Relaxed structures from a DFT study of SiH2 adsorbed on W(110)

They can include metastable forms and reference structures, such as a clean host or a free molecule. Learned potentials proposed many of the starting structures, and made any amorphous part.

A slab (H2SiW64), relaxed in rev-vdW-DF2 with the first 32 atoms held:
67
Lattice="10.9878 0 0 -3.6626 10.3594 0 0 0 22.5" pbc="T T F"
W 0 0 6
W 2.747 0 6
W 5.494 0 6
W 8.241 0 6
W -0.916 2.59 6
W 1.831 2.59 6
W 4.578 2.59 6
W 7.325 2.59 6
W -1.831 5.18 6
W 0.916 5.18 6
W 3.663 5.18 6
W 6.41 5.18 6
W -2.747 7.769 6
W 0 7.769 6
W 2.747 7.769 6
W 5.494 7.769 6
W 0.916 1.295 8.243
W 3.663 1.295 8.243
W 6.41 1.295 8.243
W 9.156 1.295 8.243
W 0 3.885 8.243
W 2.747 3.885 8.243
W 5.494 3.885 8.243
W 8.241 3.885 8.243
W -0.916 6.475 8.243
W 1.831 6.475 8.243
W 4.578 6.475 8.243
W 7.325 6.475 8.243
W -1.831 9.064 8.243
W 0.916 9.064 8.243
W 3.663 9.064 8.243
W 6.41 9.064 8.243
W 2.751 0.002 10.498
W 5.508 0.02 10.46
W -0.911 2.58 10.489
W 1.831 2.593 10.487
W 4.573 2.596 10.49
W 7.328 2.594 10.493
W 0.906 5.188 10.497
W 3.65 5.19 10.495
W 6.399 5.181 10.489
W 9.142 5.16 10.462
W -2.736 7.763 10.497
W 0.004 7.775 10.472
W 2.748 7.774 10.498
W 5.497 7.77 10.487
W -3.649 10.351 10.495
W 4.586 10.357 10.49
W 6.402 1.285 12.644
W 0.007 3.861 12.649
W 8.23 3.869 12.636
W 7.3 6.473 12.649
W 0.926 1.287 12.661
W 3.651 1.307 12.66
W 9.159 1.285 12.656
W 2.732 3.906 12.661
W 5.484 3.883 12.656
W -0.95 6.426 12.693
W 1.834 6.496 12.718
W 4.567 6.482 12.662
W -1.812 9.075 12.717
W 0.951 9.115 12.667
W 3.678 9.058 12.66
W 6.434 9.058 12.661
H -0.991 6.371 14.518
Si 0.015 7.791 14.533
H 0.023 7.806 16.028

A slab (H2SiW64), relaxed in rev-vdW-DF2 with the first 32 atoms held:
67
Lattice="10.9878 0 0 -3.6626 10.3594 0 0 0 22.5" pbc="T T F"
W 0 0 6
W 2.747 0 6
W 5.494 0 6
W 8.241 0 6
W -0.916 2.59 6
W 1.831 2.59 6
W 4.578 2.59 6
W 7.325 2.59 6
W -1.831 5.18 6
W 0.916 5.18 6
W 3.663 5.18 6
W 6.41 5.18 6
W -2.747 7.769 6
W 0 7.769 6
W 2.747 7.769 6
W 5.494 7.769 6
W 0.916 1.295 8.243
W 3.663 1.295 8.243
W 6.41 1.295 8.243
W 9.156 1.295 8.243
W 0 3.885 8.243
W 2.747 3.885 8.243
W 5.494 3.885 8.243
W 8.241 3.885 8.243
W -0.916 6.475 8.243
W 1.831 6.475 8.243
W 4.578 6.475 8.243
W 7.325 6.475 8.243
W -1.831 9.064 8.243
W 0.916 9.064 8.243
W 3.663 9.064 8.243
W 6.41 9.064 8.243
W 5.485 0.005 10.496
W 8.236 0.003 10.49
W 10.983 0.001 10.494
W -0.916 2.592 10.485
W 1.838 2.58 10.495
W 4.572 2.599 10.487
W 7.323 2.593 10.492
W -1.826 5.178 10.487
W 0.923 5.176 10.492
W 3.677 5.184 10.488
W 6.424 5.188 10.475
W -2.747 7.769 10.495
W 0.003 7.765 10.487
W 2.745 7.771 10.487
W 5.49 7.773 10.495
W -0.918 10.343 10.472
W 0.898 1.29 12.642
W 7.321 6.468 12.65
W -1.834 9.059 12.648
W 3.653 1.254 12.694
W 6.425 1.294 12.667
W 9.146 1.296 12.656
W -0.012 3.883 12.663
W 2.693 3.909 12.716
W 5.529 3.909 12.678
W 8.259 3.882 12.655
W -0.913 6.47 12.654
W 1.825 6.481 12.659
W 4.572 6.49 12.652
W 0.918 9.05 12.655
W 3.656 9.075 12.658
W 6.407 9.059 12.662
H 3.61 1.455 14.607
Si 4.251 2.968 14.601
H 2.722 3.706 14.603

A slab (H2SiW64), relaxed in rev-vdW-DF2 with the first 32 atoms held:
67
Lattice="10.9878 0 0 -3.6626 10.3594 0 0 0 22.5" pbc="T T F"
W 0 0 6
W 2.747 0 6
W 5.494 0 6
W 8.241 0 6
W -0.916 2.59 6
W 1.831 2.59 6
W 4.578 2.59 6
W 7.325 2.59 6
W -1.831 5.18 6
W 0.916 5.18 6
W 3.663 5.18 6
W 6.41 5.18 6
W -2.747 7.769 6
W 0 7.769 6
W 2.747 7.769 6
W 5.494 7.769 6
W 0.916 1.295 8.243
W 3.663 1.295 8.243
W 6.41 1.295 8.243
W 9.156 1.295 8.243
W 0 3.885 8.243
W 2.747 3.885 8.243
W 5.494 3.885 8.243
W 8.241 3.885 8.243
W -0.916 6.475 8.243
W 1.831 6.475 8.243
W 4.578 6.475 8.243
W 7.325 6.475 8.243
W -1.831 9.064 8.243
W 0.916 9.064 8.243
W 3.663 9.064 8.243
W 6.41 9.064 8.243
W 2.747 0 10.488
W 10.983 0.009 10.485
W 1.821 2.591 10.485
W 4.556 2.572 10.453
W 7.312 2.585 10.49
W 10.055 2.602 10.502
W -1.831 5.193 10.49
W 0.919 5.176 10.489
W 3.669 5.175 10.497
W 6.42 5.172 10.495
W -2.737 7.796 10.453
W 0.009 7.768 10.492
W 2.76 7.76 10.497
W 5.5 7.765 10.497
W 1.835 10.351 10.492
W 4.582 10.357 10.489
W 3.667 1.3 12.637
W 5.434 3.82 12.649
W 7.365 6.554 12.648
W -1.835 9.059 12.637
W 0.914 1.296 12.652
W 6.415 1.274 12.651
W 9.155 1.292 12.668
W 0.003 3.887 12.668
W 2.728 3.886 12.663
W -0.895 6.476 12.651
W 1.856 6.471 12.66
W 4.598 6.46 12.716
W 3.674 9.042 12.66
W 0.916 9.064 12.663
W 6.401 9.083 12.663
W 8.268 3.865 12.777
Si 6.691 4.982 14.483
H 8.188 3.92 14.593
H 6.587 5.056 15.972

A slab (H2SiW64), relaxed in rev-vdW-DF2 with the first 32 atoms held:
67
Lattice="10.9878 0 0 -3.6626 10.3594 0 0 0 22.5" pbc="T T F"
W 0 0 6
W 2.747 0 6
W 5.494 0 6
W 8.241 0 6
W -0.916 2.59 6
W 1.831 2.59 6
W 4.578 2.59 6
W 7.325 2.59 6
W -1.831 5.18 6
W 0.916 5.18 6
W 3.663 5.18 6
W 6.41 5.18 6
W -2.747 7.769 6
W 0 7.769 6
W 2.747 7.769 6
W 5.494 7.769 6
W 0.916 1.295 8.243
W 3.663 1.295 8.243
W 6.41 1.295 8.243
W 9.156 1.295 8.243
W 0 3.885 8.243
W 2.747 3.885 8.243
W 5.494 3.885 8.243
W 8.241 3.885 8.243
W -0.916 6.475 8.243
W 1.831 6.475 8.243
W 4.578 6.475 8.243
W 7.325 6.475 8.243
W -1.831 9.064 8.243
W 0.916 9.064 8.243
W 3.663 9.064 8.243
W 6.41 9.064 8.243
W 2.741 0.004 10.497
W 5.489 0.004 10.489
W 8.237 0.002 10.493
W -0.912 2.577 10.492
W 1.822 2.596 10.483
W 4.572 2.594 10.497
W 7.325 2.59 10.484
W -1.826 5.176 10.492
W 0.929 5.18 10.492
W 3.674 5.191 10.471
W 6.414 5.178 10.489
W -2.744 7.766 10.489
W 0 7.77 10.484
W 2.744 7.773 10.493
W 5.494 7.769 10.493
W 7.319 10.344 10.471
W 4.577 6.468 12.646
W 6.415 9.068 12.646
W 0.918 1.27 12.695
W 3.699 1.269 12.661
W 6.412 1.3 12.655
W 9.153 1.302 12.65
W -0.023 3.901 12.706
W 2.771 3.891 12.695
W 5.506 3.885 12.655
W 8.236 3.882 12.655
W -0.915 6.479 12.655
W 1.824 6.475 12.65
W 7.328 6.472 12.657
W -1.827 9.053 12.655
W 0.912 9.06 12.655
W 3.666 9.062 12.656
H 1.485 1.336 14.536
H 2.896 3.345 14.539
Si 1.266 2.989 14.687
